Relaxed structures: RuTi on amorphous Al2O3

The learned potential PET-MAD made the oxide and the electrode by melting and quenching. DFT then relaxed the atoms toward forces of 0.1 eV/Å.

A periodic stack of oxide and electrode (Al58O87Ru39Ti39), relaxed in r2SCAN:
223
Lattice="10.5 0 0 0 10.5 0 0 0 27.9871" pbc="T T T"
O 8.916 2.402 0.186
O 0.92 6.649 0.26
O 6.503 6.581 0.28
Al 1.701 2.901 0.373
O 3.462 2.319 0.48
O 9.13 5.676 0.495
Al 4.882 1.208 0.561
O 8.92 8.243 0.567
Al 8.445 10.041 0.585
O 0.344 3.948 0.901
Al 5.194 5.63 1.072
O 2.163 9.438 1.067
Al 7.454 7.631 1.323
O 1.142 1.419 1.377
O 3.571 6.272 1.37
O 6.917 9.254 1.516
Al 0.049 5.506 1.671
Al 9.022 2.21 1.978
O 8.54 0.513 2.07
O 5.738 1.266 2.106
O 7.712 3.302 2.515
O 5.765 4.905 2.533
Al 2.163 9.474 2.811
Al 6.886 10.46 2.833
O 1.186 6.197 2.854
O 7.373 6.851 2.868
Al 2.889 6.465 2.985
Al 7.706 5.031 3.092
Al 1.088 1.27 3.15
O 9.474 5.383 3.22
Al 6.294 2.473 3.333
O 10.241 2.47 3.258
O 2.802 0.502 3.403
O 0.517 10.003 3.397
O 2.896 8.106 3.678
O 3.42 5.197 4.059
O 6.09 9.302 4.054
O 7.18 1.187 4.199
Al 5.237 4.886 4.277
Al 0.142 6.174 4.337
Al 6.754 7.64 4.327
O 5.146 3.123 4.493
O 7.142 4.717 4.737
O 1.46 1.965 4.926
Al 0.096 3.076 4.91
O 5.437 6.587 4.932
O 0.572 7.706 5.126
Al 0.18 9.472 5.069
Al 2.717 0.77 5.191
O 0.843 4.728 5.225
O 8.04 7.826 5.425
Al 2.581 8.214 5.525
Al 2.603 5.002 5.646
Al 5.429 10.001 5.605
O 4.385 0.923 5.679
O 1.837 9.815 5.75
Al 7.93 1.235 5.827
O 9.107 2.735 5.774
O 9.329 10.293 5.861
O 4.31 8.726 6.119
Al 7.817 3.954 6.17
O 2.975 6.638 6.29
Al 4.939 2.525 6.406
O 3.776 4.027 6.501
Al 4.762 7.055 6.514
O 6.902 10.335 6.515
O 6.768 2.572 6.594
Al 8.175 9.089 6.581
O 8.477 5.178 7.204
O 5.936 6.76 7.752
O 8.243 8.313 8.125
Al 7.774 6.522 8.252
Ti 3.321 3.786 8.457
Ti 9.663 4.551 8.768
Ru 3.755 1.572 9.112
Ti 6.215 2.428 9.686
Ti 5.474 6.426 9.68
Ti 1.033 2.54 9.794
Ru 1.722 4.91 10.037
Ru 9.823 6.438 10.026
Ti 1.845 7.613 9.968
Ti 8.221 9.135 9.972
Ti 4.84 10.112 10.232
Ru 4.482 4.222 10.435
Ru 7.262 4.877 10.373
Ru 8.863 2.829 10.475
Ti 1.77 0.084 10.683
Ru 9.671 0.492 10.893
Ru 3.557 6.62 11.208
Ru 6.829 0.545 11.257
Ru 10.466 8.534 11.406
Ti 3.818 2.01 11.54
Ru 5.954 8.305 11.482
Ti 10.118 4.674 11.636
Ti 7.922 6.814 11.629
Ru 3.026 9.112 11.936
Ru 1.056 2.365 12.054
Ru 6.302 2.957 12.183
Ti 5.495 5.332 12.5
Ru 2.722 4.365 12.616
Ti 1.577 6.966 12.781
Ti 9.024 2.059 12.91
Ti 8.327 9.616 12.879
Ti 5.341 10.316 13.307
Ti 0.633 10.082 13.384
Ru 7.971 4.843 13.546
Ru 9.55 7.129 13.541
Ru 2.923 0.88 13.647
Ru 4.536 7.403 13.563
Ti 4.344 3.082 14.075
Ru 0.322 4.728 14.087
Ti 7.096 7.573 14.27
Ru 6.887 1.815 14.426
Ti 1.012 2.286 14.534
Ti 3.142 5.748 14.786
Ti 2.982 8.823 14.842
Ru 9.397 0.777 15.048
Ru 1.119 7.253 15.332
Ti 6.159 5.209 15.404
Ru 7.146 9.9 15.368
Ti 8.644 3.244 15.52
Ti 9.549 8.651 15.543
Ru 4.475 0.251 15.679
Ru 2.953 2.38 16.023
Ti 8.952 5.87 16.035
Ru 5.27 7.947 15.952
Ru 1.456 10.449 15.985
Ti 1.039 4.613 16.352
Ti 5.673 2.324 16.598
Ru 4.145 4.6 16.775
Ru 7.56 7.6 17.168
Ti 0.153 1.637 17.408
Ru 7.968 1.69 17.369
Ru 2.593 6.479 17.568
Ru 3.647 9.119 17.648
Ti 6.27 9.855 17.633
Ru 9.305 9.851 17.665
Ru 6.918 4.576 17.796
Ru 10.26 6.943 17.803
Ti 1.317 8.797 17.852
Ru 9.662 3.928 18.011
Ti 3.191 0.881 18.099
Ti 5.207 6.828 18.112
Ru 2.075 3.227 18.283
Ti 4.434 3.516 18.918
Ru 5.507 1.33 18.987
Ti 1.223 5.276 19.184
Ti 8.717 5.672 19.271
Ti 8.61 8.481 19.312
Ti 7.581 2.789 19.44
Al 6.216 5.296 20.09
O 5.523 6.948 20.188
O 4.893 4.324 20.823
O 7.751 4.765 20.953
O 7.477 9.156 20.997
O 6.294 1.843 21.143
O 9.087 7.055 21.094
O 1.355 5.383 21.205
Al 3.128 4.913 21.29
Al 4.945 7.765 21.625
Al 6.618 0.09 21.651
Al 0.043 6.363 21.837
Al 5.252 3.071 22.142
O 3.551 6.658 22.075
Al 7.899 7.885 22.146
O 5.002 9.565 22.199
O 3.432 3.644 22.586
Al 8.199 4.287 22.595
O 6.308 7.139 22.719
O 0.89 7.565 22.83
O 8.818 2.779 22.997
O 6.361 4.263 23.135
O 7.424 0.234 23.173
O 9.721 5.281 23.151
O 4.896 1.794 23.399
Al 2.516 6.952 23.531
Al 4.427 0.044 23.577
O 8.685 7.855 23.711
Al 5.827 5.798 23.827
Al 2.949 2.566 23.912
O 2.711 0.653 23.952
Al 8.218 1.523 23.964
O 1.277 3.151 24.3
Al 10.385 7.558 24.376
O 3.135 8.503 24.419
Al 0.343 4.701 24.467
O 4.234 6.174 24.52
O 1.29 6.176 24.737
O 0.363 9.216 24.942
Al 2.023 9.832 24.928
O 9.646 1.155 25.078
O 5.174 0.141 25.223
Al 5.407 1.919 25.21
O 6.941 6.035 25.236
Al 7.718 7.71 25.237
O 7.159 2.113 25.282
O 3.92 2.925 25.41
Al 4.284 7.591 25.518
Al 0.287 2.399 25.578
O 7.965 9.377 25.806
Al 9.566 10.068 25.84
O 9.418 7.142 25.942
O 5.875 8.197 25.872
O 10.097 4.006 25.97
Al 6.234 9.871 26.464
O 2.234 10.053 26.653
Al 6.627 5.419 26.866
O 1.181 1.89 26.953
O 3.376 7.506 27.04
Al 7.398 2.244 27.103
Al 4.017 3.431 27.116
O 7.622 4.059 27.08
O 5.547 2.244 27.197
O 7.272 0.461 27.515
O 2.504 4.39 27.464
O 5.03 4.86 27.451
O 10.012 10.244 27.544
Al 9.355 4.07 27.642
Al 9.842 7.088 27.625
Al 3.286 9.158 27.747
Al 2.528 6.111 27.837
O 4.782 10.058 27.829
Al 1.146 0.307 27.952

A periodic stack of oxide and electrode (Al58O87Ru39Ti39), relaxed in r2SCAN:
223
Lattice="10.5 0 0 0 10.5 0 0 0 26.6855" pbc="T T T"
O 9.738 0.761 0.093
O 2.238 1.542 0.431
O 6.981 2.329 0.4
O 6.682 7.418 0.368
O 2.01 9.65 0.478
Al 2.009 7.8 0.68
Al 8.08 1.021 0.915
O 3.898 7.832 0.885
Al 0.196 9.823 0.903
Al 6.713 4.113 1.115
O 4.922 3.492 1.195
O 0.1 2.99 1.353
Al 1.233 4.475 1.43
O 2.045 6.207 1.516
O 0.401 8.152 1.641
Al 2.438 0.489 1.86
O 10.217 5.247 2.097
Al 7.025 7.146 2.125
O 6.37 5.54 2.258
O 0.731 0.282 2.435
O 8.492 0.579 2.526
O 7.747 3.648 2.518
Al 9.482 3.692 2.513
Al 4.307 8.251 2.538
Al 3.951 3.314 2.666
Al 10.305 6.887 2.696
O 2.435 4.208 2.839
O 6.04 8.454 2.864
O 3.471 9.742 2.89
O 3.407 1.672 2.99
O 8.574 7.217 3.028
Al 2.493 5.943 3.18
Al 9.918 0.93 3.452
O 3.929 6.827 3.567
O 9.86 2.675 3.9
Al 6.748 4.498 3.912
O 1.071 6.579 4.01
Al 3.982 0.454 4.121
O 4.902 3.926 4.056
O 5.752 0.463 4.441
Al 6.274 9.276 4.469
O 8.832 5.109 4.749
O 6.543 6.138 4.832
Al 8.28 6.83 4.855
O 9.954 0.229 5.104
Al 4.886 6.703 5.121
O 7.711 8.649 5.148
O 7.265 3.08 5.151
Al 9.011 3.451 5.282
O 4.896 8.492 5.295
O 9.811 7.634 5.646
O 3.203 0.169 5.665
Al 6.372 1.649 5.748
Al 4.042 3.825 5.716
Al 0.912 6.898 5.763
Al 9.17 9.291 5.883
O 4.004 5.54 6.106
O 4.795 2.303 6.218
O 2.471 3.193 6.294
O 2.346 7.808 6.26
O 10.063 2.778 6.54
Al 3.629 9.101 6.506
Al 10.385 1.009 6.741
O 7.349 0.627 6.766
O 0.772 5.524 6.888
Al 3.193 1.519 6.978
Al 1.004 3.738 7.279
O 9.767 9.947 7.41
O 1.455 1.135 7.509
Ti 3.155 6.601 7.84
Ru 5.384 8.171 8.232
Ti 7.181 10.303 8.512
Ti 6.374 5.87 8.784
Ti 10.367 6.079 8.805
Ru 4.696 0.46 8.932
Ti 10.158 9.109 9.122
Ti 3.188 9.098 9.314
Ru 8.153 7.577 9.435
Ti 1.646 1.469 9.486
Ru 7.579 2.484 9.496
Ru 3.835 2.913 9.536
Ru 10.415 3.193 9.681
Ru 1.65 7.179 9.939
Ti 2.057 4.509 9.987
Ru 8.376 4.841 9.982
Ru 4.205 6.133 9.996
Ru 9.38 0.754 10.276
Ti 5.704 8.536 10.499
Ti 5.863 3.709 10.64
Ru 1.416 9.941 10.835
Ru 6.78 0.402 11.038
Ti 4.009 0.445 11.26
Ti 8.51 9.099 11.441
Ti 7.343 6.238 11.585
Ru 9.865 6.749 11.582
Ru 3.526 8.432 11.808
Ti 0.034 4.244 11.942
Ti 8.049 2.566 12.016
Ti 3.514 3.269 12.061
Ru 2.128 5.647 12.271
Ti 0.074 0.958 12.402
Ti 4.633 6.14 12.401
Ti 1.069 8.349 12.689
Ru 6.246 8.475 13.006
Ru 5.465 1.32 13.121
Ru 5.874 4.002 13.07
Ru 8.589 4.757 13.434
Ru 2.384 0.217 13.463
Ru 1.722 3.034 13.598
Ti 7.641 0.03 13.745
Ti 8.751 7.481 13.82
Ru 9.301 2.095 14.261
Ru 6.467 6.237 14.252
Ru 3.551 7.413 14.26
Ti 4.545 9.731 14.318
Ru 0.612 6.729 14.449
Ru 10.005 9.694 14.514
Ti 3.162 5.062 14.638
Ti 3.846 2.201 14.783
Ti 6.876 2.629 14.901
Ti 0.213 4.287 15.054
Ti 0.926 1.316 15.404
Ti 1.863 8.948 15.606
Ru 7.283 8.582 15.701
Ru 6.004 0.547 16.075
Ti 8.117 5.148 16.099
Ru 5.137 4.097 16.338
Ti 8.613 0.516 16.426
Ti 5.433 6.551 16.361
Ru 3.132 0.617 16.555
Ru 2.303 3.48 16.553
Ru 2.482 6.584 16.649
Ti 9.659 7.969 16.566
Ru 4.296 8.748 16.719
Ru 10.055 2.809 17.145
Ru 0.14 5.627 17.252
Ru 0.467 10.051 17.278
Ru 7.466 2.871 17.498
Ti 4.713 2.056 17.72
Ru 7.702 6.63 17.916
Ti 6.488 9.108 17.922
Ti 1.5 1.998 18.215
Ti 3.614 5.011 18.248
Ti 1.697 7.797 18.371
Ti 6.456 4.568 18.625
Ru 4.522 7.076 18.728
Al 3.442 9.908 18.797
Ti 9.297 4.644 18.855
O 1.758 9.646 19.499
O 7.423 8.483 19.648
O 4.482 1.801 19.696
O 7.155 0.51 19.821
Al 8.383 1.904 19.821
O 9.656 0.603 20.087
O 4.516 4.311 20.055
O 1.752 2.223 20.167
O 4.513 9.809 20.305
Al 7.277 6.832 20.392
Al 8.388 9.769 20.356
Al 5.566 0.718 20.534
Al 3.417 2.912 20.621
Al 0.508 10.117 20.614
O 9.748 4.179 20.695
O 5.418 6.911 20.844
O 9.927 8.713 20.861
O 7.05 4.916 21.004
Al 0.786 3.426 21.073
Al 4.366 8.318 21.242
O 2.245 4.388 21.335
Al 5.335 5.199 21.332
O 8.253 2.285 21.733
O 5.916 1.252 22.124
Al 8.302 4.07 22.108
O 7.857 7.234 22.11
O 8.043 9.821 22.147
O 3.773 2.67 22.41
O 2.983 8.387 22.362
Al 9.172 8.392 22.428
O 0.929 10.388 22.355
O 0.557 2.68 22.697
O 5.354 8.783 22.711
Al 3.13 4.257 22.84
Al 7.601 0.939 22.883
O 4.677 5.109 22.954
Al 1.533 8.912 23.157
O 9.516 4.808 23.28
Al 6.737 7.944 23.326
Al 0.298 1.128 23.487
Al 4.96 1.779 23.548
O 0.067 7.968 23.485
O 7.237 4.102 23.694
Al 3.997 9.254 23.829
Al 0.381 3.95 23.919
O 9.167 0.649 23.997
O 3.878 0.515 24.145
O 1.981 4.737 24.064
O 6.505 0.864 24.38
Al 5.738 4.81 24.543
O 6.361 6.605 24.468
O 7.974 8.537 24.529
O 2.355 9.261 24.651
O 1.233 1.328 24.945
O 4.981 3.112 24.916
Al 8.555 4.497 24.918
Al 10.478 7.44 25.208
O 9.978 3.393 25.341
O 5.059 8.809 25.268
Al 8.836 10.074 25.41
O 9.203 6.239 25.49
Al 7.643 7.008 25.637
Al 2.653 0.381 25.67
Al 2.527 5.387 25.66
O 4.26 5.798 25.652
Al 5.906 10.337 25.691
O 1.555 6.913 25.813
O 10.053 8.928 26.044
O 7.143 4.822 26.153
Al 4.997 7.319 26.258
Al 0.648 2.307 26.462
Al 5.239 2.355 26.537
O 1.818 4.076 26.534
O 4.655 0.705 26.588
O 7.441 10.193 26.568

A periodic stack of oxide and electrode (Al58O87Ru39Ti39), relaxed in r2SCAN:
223
Lattice="10.5 0 0 0 10.5 0 0 0 27.6579" pbc="T T T"
O 8.838 8.315 0.143
O 0.638 10.313 0.333
O 6.47 0.106 0.395
O 8.71 1.693 0.366
O 6.232 7.41 0.571
Al 7.132 8.92 0.67
Al 7.101 5.914 0.874
Al 10.24 1.083 1.017
Al 9.989 7.19 0.979
Al 4.177 6.231 1.325
Al 2.828 1.498 1.517
O 5.651 5.091 1.565
Al 2.458 8.748 1.558
Al 7.597 0.922 1.752
O 8.569 6.389 1.901
O 1.034 7.611 1.858
O 1.088 1.897 2.006
O 3.812 2.834 2.114
O 6.668 2.336 2.177
O 2.941 5.378 2.289
O 3.865 7.823 2.301
O 7.448 9.598 2.33
O 2.818 10.391 2.339
O 9.315 0.835 2.533
Al 5.468 3.507 2.47
Al 1.657 6.24 3.209
Al 3.087 3.804 3.436
Al 0.068 1.408 3.562
Al 8.764 6.242 3.634
O 10.479 6.073 3.815
O 4.794 4.231 4.005
Al 7.359 9.265 4.05
Al 2.653 0.342 4.074
Al 4.058 8.038 4.137
O 1.719 4.548 4.169
O 2.987 2.04 4.415
O 2.286 7.451 4.386
O 0.92 0.138 4.491
O 8.536 4.749 4.543
O 8.176 7.646 4.491
O 5.773 8.66 4.507
O 10.308 2.631 4.712
Al 0.03 4.419 4.678
O 3.601 9.688 4.931
O 7.828 0.104 5.048
O 4.658 6.74 5.415
O 5.605 2.078 5.628
Al 4.841 4.993 5.617
Al 3.948 2.301 5.932
Al 1.434 7.615 5.933
O 10.261 8.368 5.944
Al 7.098 1.347 6.056
Al 0.417 10.024 6.128
Al 7.968 4.496 6.216
Al 8.727 7.58 6.22
Al 5.725 7.995 6.173
O 8.273 2.721 6.403
O 3.51 4.026 6.351
O 0.288 4.23 6.469
Al 10.072 2.548 6.615
O 6.305 4.956 6.622
O 1.865 9.169 6.729
Al 3.467 9.848 6.73
O 8.853 5.972 6.886
O 7.301 8.33 6.932
O 3.284 1.062 7.036
O 1.756 6.328 7.001
O 10.388 0.864 7.077
Al 1.986 4.569 7.291
O 4.644 8.728 7.361
O 6.824 0.626 7.666
Al 7.587 9.633 8.261
Ti 9.83 5.087 8.435
Ti 6.504 4.836 8.687
Ti 2.835 1.56 8.939
Ru 8.594 3.256 9.03
Ru 1.957 7.366 8.954
Ti 10.485 0.915 9.209
Ru 4.599 3.494 9.335
Ti 5.987 1.372 9.379
Ru 1.358 3.381 9.424
Ti 4.508 8.24 9.353
Ti 2.986 5.489 10.049
Ru 9.344 9.206 10.015
Ti 7.737 7.409 10.155
Ru 1.489 9.824 10.258
Ru 6.445 9.54 10.43
Ru 3.945 10.48 10.513
Ti 0.413 6.966 10.583
Ru 8.341 1.106 10.726
Ru 5.535 5.989 10.698
Ru 8.816 5.39 10.825
Ti 6.941 3.449 11.188
Ti 9.939 3.118 11.295
Ti 4.069 2.9 11.549
Ru 2.999 7.835 11.451
Ru 1.819 1.809 11.685
Ru 1.657 4.645 11.999
Ti 0.104 0.226 12.187
Ti 5.295 8.321 12.238
Ru 5.854 1.135 12.288
Ti 7.928 9.611 12.403
Ru 9.316 7.745 12.573
Ti 7.165 6.041 12.711
Ti 3.569 0.114 12.948
Ti 3.661 5.797 13.013
Ru 5.638 4.024 13.211
Ti 1.323 8.23 13.18
Ti 10.232 5.565 13.255
Ti 8.173 1.642 13.35
Ru 8.345 4.086 13.603
Ru 0.039 2.6 13.749
Ti 2.458 3.119 13.977
Ru 3.502 8.283 14.306
Ru 6.156 9.621 14.299
Ru 1.676 0.358 14.389
Ru 5.6 6.736 14.466
Ti 5.517 1.928 14.84
Ru 1.803 5.748 14.833
Ti 7.893 7.672 14.954
Ti 9.915 10.218 15.003
Ru 10.181 7.491 15.206
Ru 4.293 4.314 15.348
Ti 6.763 4.852 15.729
Ru 8.516 2.315 15.777
Ti 1.685 8.423 15.944
Ti 9.691 4.721 15.977
Ti 4.319 9.982 15.987
Ru 3.368 1.802 16.152
Ti 0.673 2.268 16.179
Ti 7.376 10.453 16.271
Ti 4.064 6.484 16.45
Ru 6.285 8.027 16.911
Ru 2.276 4.407 17.089
Ru 1.351 0.116 17.269
Ru 6.197 1.671 17.391
Ru 0.841 6.528 17.438
Ru 8.633 6.474 17.356
Ru 9.253 9.063 17.413
Ti 4.651 3.499 17.648
Ru 8.058 3.772 17.937
Ru 3.265 8.351 17.858
Ti 9.491 0.849 18.078
Ru 3.741 0.514 18.327
Ru 1.643 2.525 18.396
Ti 5.664 9.554 18.526
Ti 6.82 5.764 18.71
Ti 0.925 8.648 18.765
Ti 2.811 5.99 18.905
Ti 10.183 4.867 19.012
Al 8.303 9.572 19.874
O 8.77 0.8 20.03
Al 8.409 2.535 20.122
Al 3.505 2.209 20.297
O 6.486 9.426 20.386
O 9.845 5.905 20.692
O 7.084 6.108 20.66
O 1.068 8.341 20.671
O 2.928 6.24 20.801
O 4.961 1.296 21.134
O 9.728 3.35 21.089
O 3.302 9.816 21.06
O 1.845 1.844 21.156
O 7.216 3.369 21.248
Al 2.899 8.027 21.197
O 8.576 8.39 21.227
O 4.089 3.626 21.32
Al 8.377 4.889 21.282
Al 10.138 7.55 21.369
Al 6.784 7.683 21.489
Al 5.07 9.97 21.502
O 4.937 8.002 21.66
Al 5.654 2.8 21.816
Al 2.172 0.274 21.961
Al 0.695 2.955 22.004
Al 3.156 4.991 22.055
O 1.391 4.573 22.431
O 8.781 5.296 23.008
O 2.806 7.991 22.991
O 0.925 10.101 23.001
O 0.203 7.291 23.056
O 5.496 10.126 23.232
Al 0.084 5.561 23.296
O 4.157 5.583 23.305
Al 4.495 7.28 23.343
O 6.661 7.306 23.272
O 3.036 1.047 23.359
O 5.817 2.388 23.513
O 0.537 2.348 23.681
Al 1.361 8.432 24.039
Al 4.646 1.101 24.051
Al 7.532 6.032 24.121
Al 1.505 0.765 24.292
Al 5.922 9.31 24.799
O 6.627 4.81 24.885
Al 5.754 3.384 24.998
O 0.312 5.051 24.974
O 4.724 7.989 25.049
O 2.169 9.784 25.127
O 4.144 2.687 25.246
Al 0.515 3.212 25.292
O 2.022 7.123 25.394
O 8.603 6.603 25.451
O 5.116 0.23 25.563
O 10.465 8.816 25.567
O 7.397 9.138 25.654
O 1.393 1.671 25.858
Al 8.854 8.303 25.967
O 9.422 3.401 26.067
Al 3.451 7.723 26.247
Al 9.383 5.232 26.294
Al 2.872 2.519 26.374
O 6.438 2.529 26.511
O 1.909 3.973 26.499
Al 1.7 5.735 26.455
Al 1.256 9.542 26.585
Al 5.44 1.096 27.027
Al 8.039 3.021 27.094
O 0.108 6.041 27.398
O 3.408 6.286 27.354
O 8 4.779 27.52
O 2.714 8.833 27.475
O 3.677 1.492 27.605

A periodic stack of oxide and electrode (Al58O87Ru39Ti39), relaxed in r2SCAN:
223
Lattice="10.5 0 0 0 10.5 0 0 0 27.1388" pbc="T T T"
Al 2.193 3.859 0.013
O 8.796 5.14 0.126
O 7.738 2.541 0.227
O 8.05 10.495 0.227
Al 7.456 6.224 0.567
Al 4.604 4.762 0.784
O 4.42 0.417 0.942
O 5.638 6.173 0.864
O 2.907 5.182 1.021
O 5.074 3.022 1.123
O 3.585 8.227 1.061
Al 1.931 7.341 1.285
Al 0.585 1.816 1.402
Al 2.724 9.893 1.355
O 0.442 6.099 1.472
O 1.28 3.397 1.603
O 6.676 8.644 1.568
Al 6.753 2.83 1.701
Al 8.399 0.449 1.886
O 8.305 6.741 2.004
Al 5.089 7.777 1.966
O 1.328 8.925 2.032
O 2.002 0.936 2.065
O 6.835 1.176 2.472
O 9.659 1.615 2.467
Al 1.771 4.956 2.529
O 9.113 9.538 2.531
Al 5.187 0.413 2.608
O 6.879 4.293 2.556
O 2.48 6.627 2.946
Al 8.011 8.24 2.886
Al 9.651 6.002 2.97
O 4.809 9.278 3.099
Al 2.618 2.168 3.242
O 3.042 3.903 3.412
O 5.528 6.89 3.479
Al 0.33 9.023 3.546
O 4.195 1.45 3.657
O 0.378 4.923 3.753
Al 6.58 5.455 3.838
O 9.852 7.576 3.838
Al 10.075 1.471 4.2
O 1.271 1.912 4.383
O 8.243 5.802 4.381
Al 2.814 7.193 4.546
O 7.403 8.335 4.578
Al 5.59 8.668 4.636
O 10.172 10.282 4.703
O 1.699 8.581 4.761
Al 3.722 4.324 5.01
O 5.463 4.723 5.096
O 8.754 2.023 5.24
O 5.828 10.458 5.168
O 2.549 5.614 5.437
Al 8.911 7.187 5.367
Al 4.505 1.324 5.473
Al 0.814 5.003 5.48
O 4.053 8.158 5.502
Al 7.211 1.019 5.643
O 6.017 2.256 5.939
O 3.359 2.822 5.861
O 3.056 0.421 6.105
Al 1.78 1.927 6.143
Al 2.677 9.21 6.137
O 10.392 6.267 6.215
O 0.533 3.449 6.291
Al 9.777 10.13 6.448
Al 6.253 3.931 6.545
O 8.041 4.301 6.61
O 9.469 8.407 6.639
O 8.114 0.147 6.842
Al 9.311 3.028 6.791
O 0.509 0.87 6.989
O 1.728 8.583 7.511
Al 0.247 7.468 7.573
Ti 8.017 5.09 8.437
Ru 7.997 7.354 8.592
Ti 7.954 0.557 8.721
Ti 0.25 1.198 8.948
Ru 5.776 3.837 8.951
Ru 3.033 4.31 9.085
Ru 0.145 5.372 9.145
Ru 4.394 10.403 9.142
Ru 8.757 2.82 9.31
Ti 5.516 6.087 9.408
Ti 2.083 9.113 9.469
Ti 6.453 8.878 9.941
Ru 9.249 9.609 9.946
Ti 2.999 1.527 9.984
Ru 1.02 3.125 10.114
Ti 5.953 1.534 10.3
Ti 10.158 7.355 10.38
Ru 4.065 8.011 10.607
Ti 2.119 5.769 10.798
Ti 4.291 3.847 10.969
Ru 7.109 4.053 11.215
Ru 7.71 6.941 11.22
Ru 1.024 0.447 11.294
Ti 9.559 4.788 11.31
Ti 9.159 1.732 11.43
Ru 7.165 10.499 11.748
Ti 4.292 10.118 11.76
Ru 5.072 5.965 11.91
Ru 1.389 8.336 11.887
Ru 3.465 1.939 12.516
Ti 9.464 9.351 12.487
Ti 1.113 2.995 12.624
Ti 6.35 8.235 12.792
Ti 6.595 2.429 12.889
Ru 1.15 5.414 13.117
Ti 3.381 7.593 13.124
Ru 9.096 3.579 13.449
Ti 7.068 5.329 13.381
Ru 9.264 6.689 13.518
Ti 4.01 4.616 13.58
Ru 9.071 0.788 13.82
Ti 1.728 0.327 13.912
Ru 4.136 9.712 14.24
Ti 0.71 7.932 14.322
Ru 6.748 10.369 14.47
Ti 4.567 1.596 14.732
Ru 5.541 7.198 14.752
Ti 8.276 8.371 15.078
Ru 2.555 6.205 15.18
Ru 0.211 2.029 15.268
Ti 2.297 3.266 15.296
Ru 5.593 3.849 15.251
Ti 10.418 4.772 15.424
Ti 7.707 2.583 15.505
Ru 7.991 5.27 15.633
Ru 0.224 9.846 15.825
Ti 3.117 8.522 16.082
Ru 2.675 0.811 16.413
Ru 10.109 7.151 16.506
Ru 8.422 0.406 16.634
Ti 4.666 5.848 16.664
Ti 6.008 9.367 16.709
Ru 5.683 1.212 16.997
Ru 7.077 7.156 17.182
Ru 9.311 3.145 17.265
Ti 4.177 3.046 17.501
Ru 1.587 3.437 17.51
Ti 1.92 6.089 17.463
Ru 6.602 4.224 17.781
Ru 1.505 8.873 17.79
Ti 0.454 0.95 17.926
Ti 8.877 8.948 17.934
Ti 8.919 5.473 18.034
Ru 4.355 7.911 18.091
Ti 3.788 10.352 18.39
Ti 7.639 2.034 18.571
Ru 3.886 5.084 18.735
Ti 6.224 6.383 19.233
Al 0.247 7.507 19.559
O 9.664 5.989 19.701
O 9.29 8.61 19.84
O 0.439 0.825 19.965
O 3.307 0.398 20.229
Al 1.644 10.022 20.391
O 8.121 1.977 20.524
O 7.078 7.103 20.822
Al 9.877 1.882 20.9
O 1.286 8.283 20.869
O 5.262 2.817 21.236
O 0.034 3.505 21.153
Al 9.631 5.097 21.211
Al 3.852 1.67 21.292
Al 8.349 8.249 21.284
O 0.871 5.85 21.492
Al 7.037 2.889 21.594
O 2.815 3.066 21.776
O 7.958 4.439 21.819
Al 1.495 4.257 22.016
Al 2.06 7.112 22.031
Al 4.293 4.134 22.133
O 5.541 5.389 22.158
Al 7.205 6.062 22.283
O 3.684 8.038 22.276
O 7.961 9.569 22.25
O 1.842 10.376 22.306
O 9.057 6.643 22.37
O 9.775 1.118 22.542
O 3.117 5.534 22.488
O 4.34 0.683 22.771
Al 3.377 9.673 22.918
Al 4.642 6.695 23.001
O 6.908 1.798 23.063
Al 8.176 0.476 23.182
Al 0.663 0.537 23.445
O 0.478 4.548 23.513
O 6.447 7.27 23.461
Al 10.382 6.323 23.653
O 1.284 7.449 23.661
O 4.733 3.414 23.795
Al 5.296 1.717 23.869
O 1.124 1.921 24.512
O 3.297 9.165 24.607
Al 0.249 3.45 24.841
O 4.65 6.327 24.82
O 8.317 0.332 24.876
O 0.74 9.976 24.866
Al 4.998 4.6 25.071
O 9.739 6.353 25.208
Al 6.122 7.395 25.175
Al 1.627 8.428 25.171
O 9.134 2.934 25.293
O 4.791 1.128 25.521
O 6.605 4.625 25.705
Al 1.372 0.834 25.991
O 5.64 9.002 25.955
Al 4.146 9.927 25.993
Al 8.729 1.288 26.242
O 0.872 4.422 26.197
Al 8.079 3.925 26.26
O 3.988 3.985 26.355
O 7.434 7.441 26.394
O 1.352 7.382 26.622
Al 10.485 5.974 26.74
O 2.466 10.077 26.714
O 2.467 2.116 26.811
O 10.44 1.23 27.01
Al 4.24 1.985 27.03
Al 7.088 9.082 27.032
